Relaxed surfaces of SnSe4Sb4 (P-3m1)

Miller indices refer to the conventional cell with roughly a = 4.1 Å, c = 16.9 Å. A slab's termination, or an adsorbate's site, needn't be the most stable one. Unless it was free, the lattice is the bulk crystal's, which may come from another functional.

A (0001) slab (4 Sb, 4 Se and 1 Sn atoms), relaxed in r2SCAN+rVV10 with the first 4 atoms held:
9
Lattice="4.1382 0 0 -2.0691 3.5838 0 0 0 28.6912" pbc="T T F"
Se 0 0 11.378
Sb 0 2.389 12.867
Se 2.069 1.195 14.708
Sn 0 0 16.464
Sb 0 2.389 7.152
Sb 2.069 1.195 8.741
Se 0 2.389 18.199
Sb 2.069 1.195 20.071
Se 0 0 21.528

A (0001) slab (8 Sb, 8 Se and 2 Sn atoms), relaxed in r2SCAN+rVV10:
18
Lattice="4.1382 0 0 0 7.1676 0 0 0 31.3433" pbc="T T F"
Sn 0 0.085 7.364
Se 0 2.311 8.822
Se 2.069 6.045 8.751
Sb 2.069 1.24 10.511
Sb 0 4.857 10.826
Se 0 7.131 12.134
Se 2.069 3.62 12.164
Sb 0 2.387 14.878
Sb 2.069 5.976 14.879
Sb 2.069 1.197 16.466
Sb 0 4.776 16.464
Se 2.069 3.62 19.21
Se 0 7.131 19.179
Sb 2.069 5.895 20.517
Sb 0 2.344 20.832
Se 2.069 1.273 22.521
Se 0 4.707 22.592
Sn 2.069 3.499 23.979

A (01-13) slab (16 Sb, 16 Se and 4 Sn atoms), relaxed in r2SCAN+rVV10 with the first 18 atoms held:
36
Lattice="4.1382 0 0 -2.0691 20.168 0 0 0 24.0171" pbc="T T F"
Se 2.069 12.043 10.172
Sb 2.069 7.184 10.41
Sb 0 13.94 10.389
Se 2.069 16.134 10.418
Sn 0 18.257 10.492
Se 0 0.213 10.567
Sb 2.069 2.407 10.596
Sb 0 9.163 10.575
Se 0 4.304 10.813
Se 0 13.954 13.204
Sb 0 9.095 13.442
Sb 2.069 15.85 13.421
Sn 0 0 13.525
Se 0 18.045 13.45
Se 2.069 2.123 13.599
Sb 0 4.318 13.628
Sb 2.069 11.073 13.607
Se 2.069 6.214 13.845
Sb 0 5.202 7.099
Se 0 10.1 7.296
Sb 2.069 7.025 7.548
Sb 2.069 11.786 7.471
Se 0 14.249 7.503
Sn 2.069 16.104 7.589
Sb 0 0.413 7.822
Se 0 18.551 7.796
Se 2.069 2.396 7.965
Se 2.069 15.861 16.052
Sb 0 17.845 16.195
Se 2.069 19.875 16.221
Sn 2.069 2.153 16.428
Se 0 4.009 16.514
Sb 2.069 6.471 16.546
Sb 2.069 11.233 16.47
Se 0 8.157 16.721
Sb 0 13.055 16.918

A (01-12) slab (16 Sb, 16 Se and 4 Sn atoms), relaxed in r2SCAN+rVV10 with the first 13 atoms held:
36
Lattice="4.1382 0 0 0 18.5075 0 0 0 27.4223" pbc="T T F"
Se 2.069 16.425 11.357
Sn 0 0 11.778
Se 2.069 2.082 12.199
Sb 0 4.242 12.588
Se 2.069 6.078 13.112
Sb 0 8.985 13.187
Sb 2.069 10.91 13.674
Se 0 13.818 13.748
Sb 2.069 15.653 14.273
Se 0 17.813 14.661
Sn 2.069 1.388 15.082
Se 0 3.47 15.503
Sb 2.069 5.63 15.892
Se 0 10.963 7.307
Sb 2.069 12.584 7.694
Se 0 15.07 8.216
Sn 2.069 16.958 8.575
Se 0 0.701 9.138
Sb 2.069 2.732 9.468
Sb 2.069 7.472 9.617
Se 0 4.636 9.971
Sb 0 9.209 10.325
Se 2.069 12.372 10.383
Sb 0 14.243 10.83
Se 0 7.538 16.325
Sb 2.069 10.483 16.515
Sb 0 12.465 16.755
Se 2.069 15.285 17.048
Sb 0 17.286 17.528
Se 2.069 0.713 17.767
Sn 0 3.096 18.319
Se 2.069 4.914 18.714
Sb 0 7.357 19.047
Se 2.069 8.98 19.524
Sb 0 12.576 19.623
Sb 2.069 14.528 19.726

A (01-11) slab (16 Sb, 16 Se and 4 Sn atoms), relaxed in r2SCAN+rVV10 with the first 18 atoms held:
36
Lattice="4.1382 0 0 -2.0691 17.4355 0 0 0 29.7253" pbc="T T F"
Sb 0 14.16 11.51
Se 2.069 5.715 12.063
Se 2.069 16.207 12.301
Sb 0 8.556 12.687
Sn 2.069 0.737 13.109
Sb 2.069 10.353 13.531
Se 0 2.702 13.917
Se 0 13.194 14.155
Sb 2.069 4.749 14.708
Sb 2.069 14.897 15.018
Se 0 6.451 15.571
Se 0 16.944 15.808
Sb 2.069 9.292 16.195
Sn 0 1.473 16.616
Sb 0 11.09 17.038
Se 2.069 3.438 17.424
Se 2.069 13.931 17.662
Sb 0 5.485 18.215
Se 0 11.569 7.442
Sb 2.069 13.103 8.093
Se 0 15.445 8.976
Sb 2.069 6.907 9.519
Sn 2.069 17.194 9.638
Sb 0 8.845 9.857
Se 2.069 1.953 10.61
Se 2.069 12.407 10.696
Sb 0 3.835 11.212
Sb 0 15.81 18.513
Se 2.069 7.238 19.029
Se 0 0.257 19.115
Sb 0 10.8 19.869
Sn 2.069 2.451 20.088
Sb 2.069 12.738 20.206
Se 0 4.2 20.75
Sb 2.069 6.543 21.632
Se 0 8.076 22.284
